Relaxed point defects in KSiH3 (Pnma)

Each is one defect in a periodic cell, named by the atoms that it adds and removes. Nearby atoms may have rearranged, and its site needn't be the most stable one. Unless it was free, the lattice is the bulk crystal's, which may come from another functional.

One interstitial H atom (H49K16Si16, charge +1), loosely relaxed in r2SCAN:
81
Lattice="-8.7599 0 6.8325 8.7599 0 6.8325 0 10.6853 6.8325" pbc="T T T"
Si -0.13 3.515 2.396
Si 0.299 1.86 4.032
H -1.158 1.69 4.445
H -3.627 0.236 4.723
H -3.657 2.475 4.719
H 5.044 0.199 4.751
H 0.608 2.849 5.16
H -5.438 1.327 5.433
H 0.702 5.534 5.43
H 3.258 1.336 5.51
H 0.678 7.769 5.505
Si -3.938 1.353 5.74
Si 4.766 1.312 5.779
K -1.758 4.123 5.914
K -6.97 1.154 7.698
K 1.686 1.442 7.935
Si -4.823 3.996 7.883
Si 4.024 4.049 7.908
K 1.63 6.668 7.894
H 8.008 2.783 8.067
H -0.692 2.909 8.149
H -3.328 4.004 8.213
H 5.53 4.033 8.184
H -0.704 5.147 8.206
H -0.688 8.259 8.157
H -0.682 10.499 8.245
H -7.609 3.997 8.61
H -5.144 2.876 8.898
H 3.728 2.935 8.933
H 1.096 4.022 8.921
H -5.147 5.113 8.898
H 3.739 5.166 8.929
H 3.7 8.216 8.872
H 1.096 9.345 8.966
K 5.88 1.222 9.132
K -2.747 1.336 9.199
Si -0.409 4.006 9.203
K -2.754 6.699 9.207
K 5.99 6.78 9.212
Si -0.414 9.335 9.227
H 7.787 4.736 9.366
K 2.763 9.331 11.22
Si 0.389 1.34 11.275
K 2.721 4.034 11.3
Si 0.376 6.645 11.337
Si -8.307 6.69 11.27
K -6.012 9.343 11.26
K -5.846 4.086 11.36
H 7.693 6.649 11.47
H -1.112 1.329 11.571
H -3.694 2.43 11.59
H -3.654 5.596 11.62
H 5.056 5.593 11.575
H -1.131 6.664 11.612
H -3.692 7.819 11.594
H 5.063 7.824 11.601
H 0.69 0.195 12.267
H 0.685 2.434 12.328
H 3.254 6.697 12.309
H 0.674 7.78 12.337
H 0.647 5.542 12.393
H -5.467 6.691 12.365
K -1.682 3.985 12.546
Si -3.96 6.717 12.637
Si 4.754 6.701 12.611
K -1.693 9.318 12.6
K 7.119 9.355 12.616
H 0.857 10.6 12.576
H 0.903 10.082 13.134
K 1.675 6.747 14.703
Si -4.741 9.328 14.687
Si 3.958 9.321 14.682
H -0.68 8.259 14.999
H -3.244 9.332 14.995
H 5.462 9.341 14.971
H -0.712 10.499 15.003
H 3.682 8.222 15.728
H 1.11 9.403 15.706
H -5.037 10.443 15.714
H 3.648 10.447 15.694
Si -0.39 9.385 16.022

One interstitial H atom (H49K16Si16, charge -1), loosely relaxed in r2SCAN:
81
Lattice="-8.7599 0 6.8325 8.7599 0 6.8325 0 10.6853 6.8325" pbc="T T T"
Si 0.584 1.342 4.346
H -0.924 1.338 4.533
H 5.06 0.219 4.782
H -3.67 0.171 4.997
H -3.666 2.495 4.999
H 0.815 0.226 5.39
H 0.813 2.453 5.395
H 0.725 5.553 5.504
H 3.278 1.336 5.555
Si 4.785 1.335 5.811
K -1.599 3.842 5.813
Si -4.105 1.332 5.925
H -2.436 1.329 6.498
K -7.001 1.339 7.726
K 1.6 1.338 7.902
Si -4.846 4.013 7.897
Si 3.965 4.001 7.9
K 1.67 6.695 7.893
H -3.327 3.949 8.091
H -0.694 2.907 8.219
H 8.071 2.882 8.16
H 5.469 3.994 8.185
H -0.683 5.141 8.191
H -0.725 8.237 8.174
H -0.696 10.477 8.155
H -7.651 4.032 8.843
H 1.103 9.331 8.844
H 3.669 2.873 8.907
H 3.675 5.106 8.937
H -5.149 2.931 8.951
H 1.096 4.028 8.983
H -5.001 5.154 8.954
H 3.768 8.204 8.967
K -2.789 1.331 9.114
Si -0.414 4.03 9.233
Si 8.376 3.999 9.18
K -2.735 6.687 9.222
K 6.034 6.677 9.216
Si -0.39 9.362 9.177
K 5.984 1.34 9.33
Si 0.315 1.336 11.259
K -5.98 4.043 11.282
Si -8.34 6.667 11.31
Si 0.414 6.692 11.318
K 2.779 9.314 11.296
K 2.772 3.887 11.368
K -5.991 9.473 11.373
H -1.197 1.334 11.572
H -3.699 2.45 11.612
H 5.108 5.514 11.641
H -3.637 5.611 11.613
H -1.088 6.706 11.614
H 7.678 6.653 11.604
H 5.12 7.749 11.614
H -3.651 7.846 11.647
H 3.203 1.339 11.78
H 0.606 0.217 12.278
H 0.604 2.455 12.28
H 0.706 5.569 12.334
H -5.454 6.696 12.326
H 3.306 6.662 12.331
H -8.049 7.79 12.326
H 0.718 7.806 12.344
K -1.655 3.992 12.62
Si 4.805 6.643 12.647
Si -3.957 6.714 12.649
K 7.108 9.361 12.618
K -1.595 9.517 12.64
K 1.674 6.67 14.727
Si -4.847 9.341 14.738
Si 3.968 9.363 14.737
H -3.327 9.41 14.92
H -0.721 5.121 15.008
H -0.676 8.223 15.012
H 5.472 9.368 15.025
H -0.693 10.456 15.047
H 3.672 10.491 15.744
H 3.677 8.26 15.776
H 1.103 9.338 15.801
H -5.147 10.424 15.79
Si -0.406 9.331 16.057

One interstitial H atom (H49K16Si16, atomic moments summing to 0.3 μB), loosely relaxed in r2SCAN:
81
Lattice="-8.7599 0 6.8325 8.7599 0 6.8325 0 10.6853 6.8325" pbc="T T T"
Si 0.483 1.338 4.409
H -1.025 1.338 4.65
H 5.074 0.218 4.799
H -3.697 0.178 4.875
H -3.692 2.493 4.879
H -5.61 1.338 5.264
H 0.75 0.223 5.443
H 0.75 2.452 5.444
H 3.283 1.336 5.541
H 0.724 5.556 5.496
Si -4.104 1.335 5.787
Si 4.786 1.334 5.826
K -1.581 3.958 5.787
H -2.708 1.329 6.583
K -7.108 1.335 7.823
K 1.637 1.34 7.886
Si -4.796 3.913 7.864
Si 3.983 4 7.909
K 1.669 6.691 7.89
H -3.281 3.883 8.095
H -0.691 2.886 8.201
H 8.085 2.901 8.168
H 5.488 4.006 8.193
H -0.691 5.122 8.184
H -0.691 8.224 8.185
H -0.679 10.459 8.166
H -5.087 2.839 8.932
H 3.697 2.885 8.939
H -7.633 4.024 8.879
H 1.101 4.012 8.94
H -5.022 5.07 8.863
H 3.692 5.12 8.931
H 3.741 8.29 8.865
H 1.123 9.337 8.882
K 6.059 1.338 9.214
Si -0.404 4.01 9.217
Si 8.387 4.014 9.195
K -2.73 6.669 9.201
K 6.033 6.691 9.2
Si -0.377 9.348 9.195
K -2.706 1.338 9.271
Si 0.373 1.334 11.302
K -5.991 4.014 11.295
K 2.704 3.994 11.312
Si -8.339 6.671 11.305
Si 0.417 6.687 11.309
K 2.768 9.34 11.295
K -6.053 9.37 11.309
H -1.137 1.334 11.586
H -3.683 2.451 11.632
H 5.089 5.519 11.605
H -3.662 5.602 11.601
H -1.087 6.703 11.593
H 7.676 6.655 11.586
H -3.669 7.839 11.607
H 5.097 7.755 11.601
H 0.652 0.214 12.325
H 0.652 2.453 12.325
H 0.697 5.569 12.337
H 3.298 6.649 12.34
H -5.462 6.71 12.338
H -8.061 7.79 12.332
H 0.72 7.802 12.333
K -1.642 4.019 12.631
Si 4.803 6.64 12.625
Si -3.957 6.717 12.626
K 7.116 9.337 12.627
K -1.586 9.402 12.614
K 1.67 6.675 14.724
Si -4.795 9.446 14.698
Si 3.984 9.363 14.74
H -3.28 9.476 14.927
H -0.688 5.136 15.017
H -0.69 8.244 15.01
H 5.489 9.354 15.027
H -0.69 10.478 15.03
H 3.69 8.244 15.763
H 1.105 9.353 15.764
H -5.084 10.519 15.766
H 3.698 10.479 15.77
Si -0.4 9.353 16.044
